Relaxed point defects in Al2Te3 (P21/c)

Each is one defect in a periodic cell, named by the atoms that it adds and removes. Nearby atoms may have rearranged, and its site needn't be the most stable one. Unless it was free, the lattice is the bulk crystal's, which may come from another functional.

Cl in place of one Te atom (Al32ClTe47, charge -1), relaxed in r2SCAN+rVV10:
80
Lattice="14.4102 0 0.0385 7.2051 -12.8949 0.0192 7.2248 0 -14.2924" pbc="T T T"
Te 18.672 -9.653 -12.825
Te 25.879 -9.689 -12.778
Te 15.101 -7.735 -12.772
Te 22.291 -7.719 -12.763
Te 14.957 -12.019 -12.379
Te 22.201 -12.024 -12.374
Te 18.548 -5.399 -12.352
Te 11.434 -1.081 -12.437
Te 11.366 -5.427 -12.306
Te 14.973 -3.397 -12.305
Te 22.206 -3.399 -12.344
Te 18.745 -1.072 -12.27
Al 17.526 -11.766 -11.715
Al 21.108 -5.618 -11.651
Al 24.755 -11.79 -11.624
Al 21.047 -9.752 -11.577
Al 13.838 -9.741 -11.561
Al 13.933 -5.643 -11.632
Al 10.239 -7.707 -11.525
Al 17.464 -7.684 -11.504
Al 11.38 -1.25 -9.888
Al 7.797 -3.287 -9.832
Al 14.993 -3.306 -9.766
Al 14.92 -12.088 -9.697
Al 22.123 -12.085 -9.695
Al 18.513 -5.319 -9.674
Al 18.623 -1.221 -9.738
Al 11.325 -5.362 -9.618
Te 17.492 -11.861 -9.037
Te 13.829 -9.864 -9.008
Te 21.026 -9.859 -9.025
Te 10.188 -7.582 -8.978
Te 17.422 -7.538 -8.952
Te 13.901 -5.599 -8.967
Te 21.071 -5.554 -8.972
Te 24.672 -11.844 -8.947
Te 10.159 -3.215 -8.581
Te 13.729 -1.28 -8.596
Te 17.372 -3.229 -8.523
Te 6.587 -1.295 -8.539
Te 11.688 -5.701 -5.825
Te 22.284 -11.692 -5.595
Te 11.45 -9.805 -5.599
Te 18.736 -9.722 -5.643
Te 15.105 -11.69 -5.52
Te 7.77 -7.343 -5.401
Te 15.051 -7.471 -5.263
Te 18.623 -5.373 -5.246
Te 14.975 -3.074 -5.218
Te 4.151 -1.11 -5.161
Te 11.287 -0.994 -5.241
Te 7.899 -3.085 -4.974
Al 10.349 -7.558 -4.714
Al 17.594 -7.623 -4.533
Al 13.833 -0.876 -4.504
Al 13.828 -9.671 -4.377
Al 21.123 -9.604 -4.431
Al 6.705 -0.883 -4.394
Al 10.197 -11.741 -4.319
Al 17.491 -11.651 -4.318
Al 11.72 -4.859 -3.383
Al 11.436 -2.4 -2.902
Al 7.763 -7.095 -2.732
Al 18.586 -5.215 -2.691
Al 15.003 -3.208 -2.654
Al 14.986 -7.361 -2.581
Al 4.008 -1.118 -2.481
Al 7.802 -3.027 -2.389
Cl 17.51 -11.413 -2.219
Te 10.329 -6.929 -2.145
Te 6.823 -9.372 -1.937
Te 17.547 -7.528 -1.867
Te 13.617 -1.085 -1.875
Te 9.966 -11.875 -1.784
Te 13.805 -9.525 -1.84
Te 6.499 -0.77 -1.748
Te 13.778 -5.277 -1.585
Te 6.499 -5.165 -1.439
Te 2.93 -3.271 -1.422
Te 9.819 -2.455 -0.926

Cl in place of one Te atom (Al32ClTe47, atomic moments summing to 0.4 μB), relaxed in r2SCAN+rVV10:
80
Lattice="14.4102 0 0.0385 7.2051 -12.8949 0.0192 7.2248 0 -14.2924" pbc="T T T"
Te 25.866 -9.658 -12.792
Te 18.668 -9.636 -12.79
Te 15.095 -7.71 -12.765
Te 22.296 -7.704 -12.737
Te 11.433 -1.075 -12.454
Te 14.95 -12 -12.413
Te 22.165 -11.987 -12.387
Te 15.005 -3.395 -12.36
Te 18.631 -1.089 -12.411
Te 11.358 -5.413 -12.344
Te 18.564 -5.401 -12.309
Te 22.216 -3.387 -12.326
Al 17.518 -11.766 -11.727
Al 24.73 -11.774 -11.688
Al 13.827 -9.729 -11.584
Al 21.037 -9.722 -11.551
Al 13.919 -5.615 -11.646
Al 21.126 -5.606 -11.617
Al 10.246 -7.688 -11.506
Al 17.447 -7.675 -11.474
Al 11.395 -1.227 -9.902
Al 18.597 -1.226 -9.862
Al 7.803 -3.27 -9.817
Al 15.012 -3.275 -9.811
Al 14.921 -12.061 -9.733
Al 22.136 -12.051 -9.709
Al 11.314 -5.321 -9.669
Al 18.52 -5.313 -9.633
Te 17.488 -11.847 -9.051
Te 24.701 -11.84 -9.011
Te 13.839 -9.838 -9.034
Te 21.031 -9.84 -9.002
Te 10.207 -7.531 -8.954
Te 13.874 -5.536 -8.968
Te 17.406 -7.523 -8.923
Te 21.081 -5.533 -8.938
Te 10.18 -3.194 -8.588
Te 17.374 -3.19 -8.55
Te 6.543 -1.257 -8.62
Te 13.755 -1.258 -8.628
Te 11.481 -9.695 -5.653
Te 15.109 -11.636 -5.558
Te 22.333 -11.593 -5.621
Te 18.662 -9.699 -5.616
Te 7.748 -7.35 -5.252
Te 11.414 -5.378 -5.257
Te 18.613 -5.356 -5.264
Te 11.37 -0.948 -5.316
Te 14.957 -7.357 -5.229
Te 7.802 -3.074 -5.233
Te 14.984 -3.05 -5.192
Te 4.138 -1.043 -5.19
Al 10.309 -7.586 -4.553
Al 13.947 -0.778 -4.552
Al 17.517 -7.568 -4.538
Al 6.713 -0.86 -4.52
Al 13.832 -9.619 -4.381
Al 21.041 -9.618 -4.391
Al 10.258 -11.65 -4.338
Al 17.465 -11.67 -4.306
Al 11.876 -2.37 -3.12
Al 11.39 -5.169 -2.689
Al 18.579 -5.212 -2.713
Al 7.782 -3.204 -2.683
Al 7.716 -7.307 -2.571
Al 14.986 -3.138 -2.627
Al 14.913 -7.289 -2.548
Al 4.125 -1.108 -2.512
Cl 17.451 -11.593 -2.194
Te 6.629 -9.542 -1.884
Te 10.279 -7.497 -1.89
Te 17.479 -7.486 -1.867
Te 13.761 -0.894 -1.881
Te 10.179 -11.817 -1.787
Te 13.821 -9.508 -1.837
Te 6.704 -0.906 -1.846
Te 6.523 -5.208 -1.476
Te 13.764 -5.19 -1.419
Te 2.967 -3.231 -1.45
Te 10.078 -3.215 -1.362

Cl in place of one Te atom (Al32ClTe47, charge +1), relaxed in HSE06:
80
Lattice="14.4102 0 0.0385 7.2051 -12.8949 0.0192 7.2248 0 -14.2924" pbc="T T T"
Te 18.675 -9.573 -12.765
Te 25.879 -9.584 -12.74
Te 15.095 -7.671 -12.732
Te 22.293 -7.665 -12.715
Te 11.428 -0.992 -12.463
Te 14.953 -11.937 -12.389
Te 22.165 -11.921 -12.361
Te 15.009 -3.373 -12.361
Te 18.629 -0.997 -12.412
Te 11.363 -5.369 -12.323
Te 18.561 -5.36 -12.288
Te 22.202 -3.365 -12.341
Al 17.516 -11.696 -11.728
Al 24.723 -11.697 -11.679
Al 13.839 -9.679 -11.551
Al 13.917 -5.578 -11.642
Al 21.12 -5.572 -11.617
Al 21.035 -9.669 -11.526
Al 10.238 -7.623 -11.487
Al 17.448 -7.625 -11.457
Al 11.395 -1.177 -9.926
Al 18.599 -1.171 -9.874
Al 7.794 -3.222 -9.843
Al 15.009 -3.228 -9.824
Al 14.931 -12.021 -9.727
Al 22.141 -12.013 -9.698
Al 11.327 -5.257 -9.664
Al 18.533 -5.254 -9.628
Te 17.495 -11.811 -9.063
Te 24.702 -11.799 -9.023
Te 13.844 -9.814 -9.013
Te 21.039 -9.815 -8.987
Te 13.881 -5.481 -8.979
Te 21.089 -5.476 -8.954
Te 10.208 -7.449 -8.949
Te 17.409 -7.445 -8.919
Te 10.168 -3.132 -8.627
Te 17.372 -3.131 -8.589
Te 6.544 -1.216 -8.649
Te 13.746 -1.218 -8.646
Te 15.059 -11.688 -5.573
Te 22.331 -11.649 -5.62
Te 18.689 -9.751 -5.563
Te 11.484 -9.744 -5.614
Te 11.422 -5.424 -5.268
Te 11.401 -1.171 -5.316
Te 7.759 -7.412 -5.249
Te 14.95 -7.401 -5.214
Te 18.638 -5.464 -5.246
Te 7.82 -3.081 -5.22
Te 15.025 -3.098 -5.203
Te 4.131 -1.095 -5.175
Al 17.47 -11.82 -4.571
Al 10.315 -7.626 -4.554
Al 13.979 -0.861 -4.58
Al 17.49 -7.627 -4.504
Al 6.681 -0.909 -4.504
Al 21.093 -9.678 -4.362
Al 13.834 -9.646 -4.357
Al 10.253 -11.706 -4.333
Al 11.376 -5.248 -2.733
Al 18.577 -5.247 -2.71
Al 7.754 -3.229 -2.685
Al 14.992 -3.211 -2.661
Al 11.384 -1.351 -2.702
Al 7.7 -7.306 -2.587
Al 14.905 -7.303 -2.543
Al 4.087 -1.17 -2.512
Cl 17.538 -12.209 -2.319
Te 6.665 -9.543 -1.867
Te 10.257 -7.496 -1.889
Te 17.458 -7.498 -1.854
Te 13.83 -0.894 -1.899
Te 10.153 -11.885 -1.795
Te 13.87 -9.539 -1.823
Te 6.659 -0.969 -1.839
Te 6.523 -5.222 -1.468
Te 13.723 -5.197 -1.453
Te 2.936 -3.284 -1.443
Te 10.136 -3.242 -1.441

Cl in place of one Te atom (Al32ClTe47, atomic moments summing to 0.4 μB), relaxed in HSE06:
80
Lattice="14.4102 0 0.0385 7.2051 -12.8949 0.0192 7.2248 0 -14.2924" pbc="T T T"
Te 18.672 -9.63 -12.776
Te 25.876 -9.645 -12.764
Te 15.093 -7.717 -12.751
Te 22.291 -7.713 -12.725
Te 14.957 -11.994 -12.399
Te 22.171 -11.979 -12.373
Te 15.014 -3.422 -12.356
Te 18.631 -1.061 -12.398
Te 11.431 -1.045 -12.44
Te 11.364 -5.42 -12.338
Te 18.57 -5.41 -12.301
Te 22.22 -3.414 -12.323
Al 24.728 -11.756 -11.684
Al 17.515 -11.747 -11.718
Al 13.835 -9.732 -11.576
Al 13.917 -5.628 -11.648
Al 21.125 -5.621 -11.617
Al 21.038 -9.725 -11.543
Al 10.243 -7.681 -11.509
Al 17.448 -7.673 -11.476
Al 11.394 -1.223 -9.901
Al 18.597 -1.221 -9.862
Al 7.797 -3.272 -9.825
Al 15.004 -3.276 -9.818
Al 14.924 -12.073 -9.733
Al 22.136 -12.067 -9.71
Al 11.317 -5.305 -9.678
Al 18.525 -5.298 -9.64
Te 17.483 -11.856 -9.055
Te 24.692 -11.847 -9.025
Te 13.83 -9.865 -9.036
Te 21.035 -9.866 -9.005
Te 10.205 -7.503 -8.972
Te 13.87 -5.532 -8.985
Te 21.079 -5.53 -8.953
Te 17.401 -7.491 -8.939
Te 10.172 -3.188 -8.609
Te 17.367 -3.184 -8.576
Te 6.545 -1.261 -8.636
Te 13.752 -1.264 -8.636
Te 22.335 -11.58 -5.609
Te 11.485 -9.703 -5.625
Te 18.671 -9.709 -5.596
Te 15.112 -11.63 -5.547
Te 18.618 -5.391 -5.253
Te 11.382 -0.951 -5.308
Te 7.757 -7.358 -5.242
Te 14.962 -7.363 -5.211
Te 11.424 -5.401 -5.238
Te 7.806 -3.044 -5.225
Te 14.968 -3.028 -5.187
Te 4.151 -1.041 -5.184
Al 13.95 -0.763 -4.555
Al 10.309 -7.599 -4.547
Al 17.515 -7.588 -4.531
Al 6.712 -0.844 -4.514
Al 13.839 -9.618 -4.372
Al 21.047 -9.612 -4.383
Al 10.259 -11.661 -4.34
Al 17.467 -11.676 -4.311
Al 11.865 -2.377 -3.125
Al 11.386 -5.171 -2.689
Al 18.577 -5.215 -2.714
Al 7.777 -3.202 -2.686
Al 7.72 -7.285 -2.575
Al 15.002 -3.139 -2.637
Al 14.912 -7.27 -2.546
Al 4.119 -1.127 -2.52
Cl 17.448 -11.618 -2.206
Te 6.639 -9.508 -1.884
Te 10.272 -7.495 -1.9
Te 17.47 -7.474 -1.876
Te 6.683 -0.925 -1.853
Te 13.757 -0.923 -1.904
Te 10.173 -11.844 -1.804
Te 13.81 -9.473 -1.839
Te 6.518 -5.198 -1.489
Te 2.974 -3.241 -1.453
Te 13.76 -5.168 -1.442
Te 10.073 -3.225 -1.378

Cl in place of one Te atom (Al32ClTe47, charge -1), relaxed in HSE06:
80
Lattice="14.4102 0 0.0385 7.2051 -12.8949 0.0192 7.2248 0 -14.2924" pbc="T T T"
Te 18.681 -9.652 -12.803
Te 15.095 -7.74 -12.755
Te 22.288 -7.73 -12.759
Te 25.882 -9.674 -12.75
Te 14.963 -12.018 -12.367
Te 22.209 -12.018 -12.359
Te 11.436 -1.055 -12.422
Te 11.377 -5.436 -12.306
Te 18.558 -5.405 -12.342
Te 14.992 -3.422 -12.314
Te 22.208 -3.423 -12.335
Te 18.734 -1.052 -12.277
Al 17.523 -11.752 -11.706
Al 21.11 -5.635 -11.651
Al 24.756 -11.775 -11.619
Al 21.053 -9.754 -11.572
Al 13.843 -9.748 -11.56
Al 13.933 -5.65 -11.629
Al 10.234 -7.697 -11.523
Al 17.464 -7.68 -11.51
Al 11.382 -1.246 -9.885
Al 7.795 -3.291 -9.835
Al 14.986 -3.309 -9.777
Al 14.924 -12.097 -9.7
Al 22.123 -12.097 -9.694
Al 18.517 -5.302 -9.681
Al 18.621 -1.217 -9.75
Al 11.325 -5.349 -9.631
Te 17.489 -11.867 -9.043
Te 24.664 -11.852 -8.956
Te 13.82 -9.887 -9.02
Te 21.015 -9.885 -9.031
Te 10.192 -7.555 -8.982
Te 17.421 -7.51 -8.973
Te 13.884 -5.591 -8.968
Te 21.067 -5.55 -8.987
Te 10.16 -3.215 -8.601
Te 6.587 -1.295 -8.56
Te 13.733 -1.288 -8.605
Te 17.364 -3.22 -8.546
Te 11.707 -5.742 -5.826
Te 22.279 -11.683 -5.577
Te 11.463 -9.801 -5.579
Te 18.74 -9.732 -5.623
Te 15.11 -11.688 -5.506
Te 7.777 -7.344 -5.378
Te 15.041 -7.463 -5.243
Te 18.628 -5.411 -5.228
Te 14.978 -3.047 -5.215
Te 4.15 -1.104 -5.154
Te 11.29 -1.006 -5.224
Te 7.892 -3.051 -4.972
Al 10.351 -7.57 -4.707
Al 17.583 -7.644 -4.526
Al 13.829 -0.866 -4.498
Al 13.84 -9.67 -4.368
Al 21.124 -9.597 -4.423
Al 6.697 -0.866 -4.396
Al 10.2 -11.739 -4.325
Al 17.495 -11.663 -4.315
Al 11.723 -4.87 -3.395
Al 11.426 -2.42 -2.893
Al 7.772 -7.084 -2.723
Al 18.582 -5.222 -2.688
Al 14.999 -3.214 -2.664
Al 14.989 -7.345 -2.577
Al 4.008 -1.123 -2.489
Al 7.818 -3.019 -2.397
Cl 17.508 -11.428 -2.225
Te 10.337 -6.923 -2.151
Te 6.82 -9.348 -1.939
Te 17.543 -7.528 -1.876
Te 13.61 -1.114 -1.886
Te 9.949 -11.895 -1.805
Te 13.806 -9.497 -1.842
Te 6.493 -0.789 -1.762
Te 13.768 -5.274 -1.602
Te 6.502 -5.148 -1.462
Te 2.928 -3.269 -1.445
Te 9.809 -2.437 -0.912

One Te vacancy (Al32Te47), relaxed in r2SCAN+rVV10:
79
Lattice="14.4102 0 0.0385 7.2051 -12.8949 0.0192 7.2248 0 -14.2924" pbc="T T T"
Te 18.669 -9.577 -12.788
Te 25.882 -9.593 -12.768
Te 15.1 -7.662 -12.746
Te 22.295 -7.647 -12.73
Te 11.427 -1.014 -12.473
Te 14.948 -11.939 -12.407
Te 22.17 -11.914 -12.389
Te 15.017 -3.352 -12.39
Te 22.192 -3.324 -12.363
Te 18.625 -1.024 -12.426
Te 11.36 -5.363 -12.342
Te 18.555 -5.353 -12.311
Al 17.518 -11.708 -11.727
Al 24.733 -11.71 -11.684
Al 13.923 -5.559 -11.651
Al 13.839 -9.673 -11.552
Al 21.12 -5.544 -11.632
Al 21.032 -9.659 -11.536
Al 10.244 -7.63 -11.493
Al 17.452 -7.627 -11.456
Al 7.796 -3.208 -9.855
Al 11.401 -1.174 -9.922
Al 18.606 -1.168 -9.874
Al 15.033 -3.223 -9.844
Al 14.942 -12.005 -9.727
Al 22.147 -11.991 -9.711
Al 11.327 -5.27 -9.669
Al 18.534 -5.265 -9.633
Te 17.51 -11.795 -9.052
Te 24.712 -11.787 -9.012
Te 13.861 -9.789 -9.002
Te 21.031 -9.791 -8.986
Te 13.891 -5.475 -8.975
Te 21.098 -5.475 -8.954
Te 10.223 -7.478 -8.942
Te 17.436 -7.476 -8.903
Te 13.771 -1.215 -8.667
Te 10.167 -3.141 -8.628
Te 17.388 -3.137 -8.568
Te 6.55 -1.201 -8.633
Te 22.323 -11.688 -5.612
Te 11.499 -9.771 -5.612
Te 15.17 -11.732 -5.489
Te 11.392 -1.179 -5.501
Te 18.638 -9.895 -5.419
Te 7.762 -7.448 -5.267
Te 18.64 -5.499 -5.268
Te 11.427 -5.418 -5.342
Te 14.974 -7.454 -5.227
Te 7.753 -3.142 -5.249
Te 15.076 -3.126 -5.218
Te 4.132 -1.109 -5.178
Al 13.865 -0.932 -4.653
Al 10.339 -7.622 -4.574
Al 17.522 -7.686 -4.485
Al 6.694 -0.921 -4.51
Al 10.233 -11.724 -4.327
Al 13.865 -9.711 -4.347
Al 21.077 -9.719 -4.349
Al 17.488 -11.96 -4.123
Al 11.369 -5.168 -2.798
Al 11.188 -1.047 -2.805
Al 18.557 -5.238 -2.724
Al 7.76 -3.236 -2.7
Al 14.946 -3.14 -2.673
Al 7.704 -7.32 -2.596
Al 14.892 -7.3 -2.555
Al 4.112 -1.148 -2.502
Te 13.727 -0.838 -1.964
Te 10.275 -7.43 -1.9
Te 10.169 -11.863 -1.773
Te 6.721 -9.575 -1.84
Te 13.876 -9.547 -1.801
Te 17.445 -7.482 -1.819
Te 6.693 -0.96 -1.827
Te 6.511 -5.23 -1.479
Te 13.706 -5.173 -1.482
Te 2.92 -3.256 -1.457
Te 10.154 -3.149 -1.533

One Te vacancy (Al32Te47, charge -2), relaxed in r2SCAN+rVV10:
79
Lattice="14.4102 0 0.0385 7.2051 -12.8949 0.0192 7.2248 0 -14.2924" pbc="T T T"
Te 18.669 -9.557 -12.825
Te 25.872 -9.535 -12.82
Te 15.109 -7.628 -12.774
Te 22.291 -7.614 -12.723
Te 14.937 -11.898 -12.458
Te 11.404 -1.012 -12.507
Te 18.628 -0.994 -12.477
Te 22.159 -11.886 -12.443
Te 11.355 -5.309 -12.373
Te 15.017 -3.299 -12.407
Te 22.226 -3.321 -12.372
Te 18.561 -5.328 -12.306
Al 17.509 -11.692 -11.783
Al 24.73 -11.674 -11.755
Al 13.925 -5.514 -11.709
Al 13.827 -9.629 -11.592
Al 21.027 -9.637 -11.56
Al 21.119 -5.518 -11.616
Al 10.254 -7.586 -11.516
Al 17.452 -7.609 -11.469
Al 11.386 -1.148 -9.956
Al 7.82 -3.182 -9.856
Al 15.011 -3.173 -9.857
Al 18.598 -1.154 -9.923
Al 14.916 -11.973 -9.78
Al 22.132 -11.961 -9.769
Al 11.333 -5.227 -9.697
Al 18.512 -5.23 -9.625
Te 17.486 -11.764 -9.1
Te 24.699 -11.761 -9.078
Te 13.823 -9.768 -9.039
Te 21.034 -9.763 -9.009
Te 10.231 -7.439 -8.963
Te 13.895 -5.45 -9.025
Te 17.424 -7.451 -8.917
Te 21.083 -5.428 -8.94
Te 6.548 -1.171 -8.673
Te 13.737 -1.146 -8.692
Te 10.191 -3.105 -8.606
Te 17.366 -3.087 -8.586
Te 14.568 -3.238 -5.627
Te 15.103 -11.695 -5.504
Te 22.357 -11.732 -5.532
Te 11.485 -9.886 -5.427
Te 18.638 -9.615 -5.376
Te 11.37 -5.564 -5.334
Te 18.56 -5.206 -5.264
Te 7.873 -3.13 -5.283
Te 4.187 -1.17 -5.27
Te 7.717 -7.494 -5.213
Te 11.3 -0.966 -5.231
Te 15.001 -7.437 -5.091
Al 13.893 -0.991 -4.645
Al 10.262 -7.73 -4.525
Al 6.715 -0.976 -4.503
Al 21.075 -9.755 -4.278
Al 13.892 -9.702 -4.255
Al 17.596 -7.362 -4.348
Al 10.275 -11.943 -4.189
Al 17.438 -11.668 -4.187
Al 15.147 -3.592 -3.094
Al 17.641 -4.266 -2.924
Al 11.384 -5.356 -2.776
Al 7.839 -3.354 -2.716
Al 11.451 -1.282 -2.566
Al 7.691 -7.323 -2.496
Al 4.206 -1.859 -2.522
Al 14.969 -7.334 -2.397
Te 14.045 -1.261 -2.023
Te 10.282 -7.598 -1.876
Te 6.747 -1.091 -1.867
Te 6.768 -9.645 -1.781
Te 10.271 -12.452 -1.699
Te 17.59 -11.993 -1.66
Te 14.078 -9.655 -1.712
Te 17.485 -6.847 -1.75
Te 6.559 -5.248 -1.51
Te 13.672 -5.25 -1.495
Te 10.214 -3.356 -1.52

One Te vacancy (Al32Te47, charge -1, atomic moments summing to 0.4 μB), relaxed in r2SCAN+rVV10:
79
Lattice="14.4102 0 0.0385 7.2051 -12.8949 0.0192 7.2248 0 -14.2924" pbc="T T T"
Te 18.676 -9.596 -12.829
Te 25.866 -9.572 -12.81
Te 15.087 -7.646 -12.773
Te 22.303 -7.658 -12.744
Te 11.41 -1.034 -12.479
Te 18.622 -1.014 -12.466
Te 14.948 -11.919 -12.436
Te 22.146 -11.939 -12.401
Te 11.353 -5.349 -12.358
Te 14.984 -3.324 -12.4
Te 22.241 -3.343 -12.396
Te 18.564 -5.354 -12.337
Al 17.517 -11.715 -11.752
Al 24.719 -11.702 -11.732
Al 13.916 -5.544 -11.671
Al 21.131 -5.547 -11.662
Al 13.818 -9.659 -11.581
Al 21.034 -9.669 -11.552
Al 10.247 -7.623 -11.503
Al 17.455 -7.633 -11.504
Al 7.829 -3.213 -9.883
Al 15 -3.205 -9.853
Al 11.402 -1.173 -9.926
Al 18.602 -1.173 -9.916
Al 14.932 -11.996 -9.759
Al 22.136 -12.005 -9.719
Al 11.329 -5.26 -9.68
Al 18.528 -5.264 -9.659
Te 17.499 -11.787 -9.071
Te 24.709 -11.788 -9.052
Te 13.826 -9.793 -9.028
Te 21.047 -9.79 -9
Te 17.429 -7.481 -8.953
Te 13.892 -5.475 -8.992
Te 21.098 -5.467 -8.984
Te 10.234 -7.473 -8.949
Te 6.559 -1.212 -8.687
Te 10.184 -3.133 -8.604
Te 17.366 -3.131 -8.616
Te 13.748 -1.206 -8.625
Te 15.095 -11.702 -5.569
Te 22.294 -11.712 -5.54
Te 18.645 -9.703 -5.487
Te 18.695 -5.383 -5.475
Te 11.457 -9.853 -5.441
Te 4.17 -1.152 -5.407
Te 7.759 -7.44 -5.258
Te 14.967 -7.389 -5.254
Te 11.431 -5.482 -5.285
Te 7.859 -3.11 -5.283
Te 15.044 -3.069 -5.129
Te 11.357 -1.08 -5.126
Al 6.664 -0.948 -4.554
Al 10.302 -7.664 -4.509
Al 17.552 -7.462 -4.534
Al 13.901 -9.667 -4.353
Al 13.912 -0.892 -4.39
Al 10.234 -11.945 -4.28
Al 21.063 -9.694 -4.337
Al 17.425 -11.719 -4.249
Al 4.132 -4.626 -3.013
Al 3.976 -1.973 -2.775
Al 11.405 -5.238 -2.733
Al 7.83 -3.225 -2.727
Al 7.658 -7.296 -2.576
Al 14.917 -7.178 -2.581
Al 15.287 -3.114 -2.53
Al 11.292 -1.192 -2.443
Te 10.235 -7.479 -1.855
Te 17.478 -6.939 -1.92
Te 6.51 -1.097 -1.921
Te 10.125 -12.601 -1.815
Te 6.698 -9.572 -1.832
Te 14.015 -9.468 -1.813
Te 17.326 -11.909 -1.707
Te 13.819 -0.937 -1.739
Te 6.463 -5.171 -1.59
Te 13.735 -5.129 -1.461
Te 10.136 -3.32 -1.426

One Te vacancy (Al32Te47, charge +2), relaxed in r2SCAN+rVV10:
79
Lattice="14.4102 0 0.0385 7.2051 -12.8949 0.0192 7.2248 0 -14.2924" pbc="T T T"
Te 18.704 -9.62 -12.799
Te 15.106 -7.703 -12.75
Te 22.316 -7.692 -12.75
Te 25.906 -9.607 -12.745
Te 11.445 -1.052 -12.457
Te 14.965 -11.968 -12.394
Te 22.169 -11.976 -12.388
Te 15.029 -3.369 -12.376
Te 18.658 -1.068 -12.444
Te 11.372 -5.38 -12.343
Te 18.587 -5.395 -12.3
Te 22.222 -3.362 -12.287
Al 24.743 -11.752 -11.724
Al 17.535 -11.739 -11.725
Al 13.937 -5.588 -11.663
Al 21.151 -5.599 -11.606
Al 13.854 -9.703 -11.529
Al 21.063 -9.7 -11.547
Al 17.472 -7.671 -11.48
Al 10.251 -7.647 -11.495
Al 11.417 -1.2 -9.905
Al 18.621 -1.223 -9.889
Al 7.825 -3.254 -9.778
Al 15.02 -3.248 -9.829
Al 14.947 -12.038 -9.722
Al 22.146 -12.044 -9.708
Al 11.339 -5.285 -9.671
Al 18.543 -5.312 -9.628
Te 24.718 -11.843 -9.05
Te 17.511 -11.83 -9.043
Te 13.876 -9.826 -8.977
Te 21.078 -9.816 -8.996
Te 13.898 -5.512 -8.988
Te 10.197 -7.47 -8.947
Te 17.429 -7.523 -8.924
Te 21.1 -5.522 -8.926
Te 10.219 -3.163 -8.566
Te 17.387 -3.179 -8.585
Te 6.556 -1.224 -8.602
Te 13.763 -1.246 -8.617
Te 11.287 -9.768 -5.887
Te 18.62 -9.706 -5.738
Te 22.324 -11.666 -5.632
Te 15.203 -6.995 -5.417
Te 7.585 -7.314 -5.291
Te 7.94 -3.255 -5.297
Te 3.926 -1.212 -5.257
Te 11.677 -5.852 -5.173
Te 18.714 -5.3 -5.236
Te 14.923 -3.096 -5.162
Te 11.369 -0.953 -5.121
Al 13.108 -8.335 -4.606
Al 10.045 -7.812 -4.588
Al 17.639 -7.54 -4.558
Al 6.393 -1.427 -4.568
Al 21.04 -9.66 -4.473
Al 10.272 -11.697 -4.37
Al 13.963 -0.835 -4.447
Al 18.074 -11.538 -4.011
Al 15.055 -7.152 -2.69
Al 18.59 -5.198 -2.684
Al 7.852 -3.308 -2.7
Al 7.562 -7.322 -2.589
Al 11.434 -5.438 -2.604
Al 14.963 -3.183 -2.607
Al 4.013 -1.195 -2.523
Al 11.343 -1.207 -2.436
Te 13.674 -9.287 -2.313
Te 6.573 -9.617 -1.956
Te 6.665 -0.983 -2.017
Te 10.111 -7.65 -1.906
Te 17.54 -7.528 -1.894
Te 10.282 -11.806 -1.823
Te 13.898 -0.892 -1.766
Te 17.339 -11.9 -1.659
Te 10.196 -3.374 -1.453
Te 6.519 -5.201 -1.421
Te 13.791 -5.221 -1.384
Te 2.916 -3.285 -1.377

One Te vacancy (Al32Te47, charge +1, atomic moments summing to 0.4 μB), loosely relaxed in r2SCAN+rVV10:
79
Lattice="14.4102 0 0.0385 7.2051 -12.8949 0.0192 7.2248 0 -14.2924" pbc="T T T"
Te 18.683 -9.584 -12.791
Te 25.884 -9.588 -12.775
Te 15.101 -7.671 -12.747
Te 22.316 -7.673 -12.74
Te 11.418 -1.037 -12.507
Te 18.638 -1.031 -12.452
Te 14.939 -11.958 -12.417
Te 22.16 -11.945 -12.399
Te 22.237 -3.354 -12.365
Te 11.362 -5.363 -12.335
Te 18.574 -5.359 -12.309
Te 15.016 -3.361 -12.338
Al 17.514 -11.724 -11.761
Al 24.728 -11.721 -11.724
Al 13.836 -9.687 -11.569
Al 21.049 -9.679 -11.551
Al 13.92 -5.579 -11.623
Al 21.143 -5.566 -11.634
Al 10.254 -7.635 -11.486
Al 17.459 -7.631 -11.473
Al 7.812 -3.229 -9.855
Al 11.399 -1.189 -9.948
Al 18.603 -1.177 -9.902
Al 15.004 -3.233 -9.789
Al 14.931 -12.019 -9.736
Al 22.136 -12.013 -9.724
Al 11.318 -5.268 -9.656
Al 18.538 -5.268 -9.638
Te 17.507 -11.805 -9.09
Te 24.705 -11.797 -9.047
Te 13.845 -9.801 -9.021
Te 21.063 -9.79 -9.006
Te 13.876 -5.493 -8.951
Te 21.099 -5.492 -8.954
Te 10.217 -7.478 -8.937
Te 17.411 -7.471 -8.924
Te 6.539 -1.225 -8.652
Te 10.176 -3.13 -8.603
Te 17.391 -3.134 -8.568
Te 13.736 -1.206 -8.639
Te 15.115 -11.67 -5.669
Te 11.439 -9.758 -5.665
Te 18.684 -9.772 -5.737
Te 22.283 -11.642 -5.607
Te 14.885 -7.402 -5.315
Te 18.614 -5.482 -5.315
Te 11.445 -5.388 -5.284
Te 7.813 -7.358 -5.247
Te 7.738 -3.123 -5.208
Te 15.113 -3.059 -5.233
Te 11.343 -1.108 -5.172
Te 4.153 -1.08 -5.019
Al 17.423 -7.72 -4.679
Al 10.379 -7.599 -4.544
Al 13.934 -0.861 -4.522
Al 6.794 -0.846 -4.508
Al 17.472 -11.706 -4.367
Al 13.818 -9.697 -4.448
Al 21.023 -9.609 -4.429
Al 10.167 -11.644 -4.317
Al 13.743 -3.407 -3.11
Al 19.035 -5.923 -2.903
Al 11.497 -5.115 -2.718
Al 7.832 -3.206 -2.669
Al 14.884 -7.353 -2.638
Al 7.825 -7.319 -2.558
Al 11.317 -1.133 -2.486
Al 4.416 -0.641 -2.472
Te 17.464 -7.75 -1.96
Te 13.835 -9.587 -1.903
Te 6.607 -9.496 -1.91
Te 10.359 -7.455 -1.881
Te 17.409 -11.791 -1.815
Te 13.871 -1.037 -1.842
Te 6.881 -0.84 -1.768
Te 10.063 -11.719 -1.72
Te 6.577 -5.201 -1.397
Te 10.14 -3.255 -1.37
Te 13.859 -5.337 -1.335
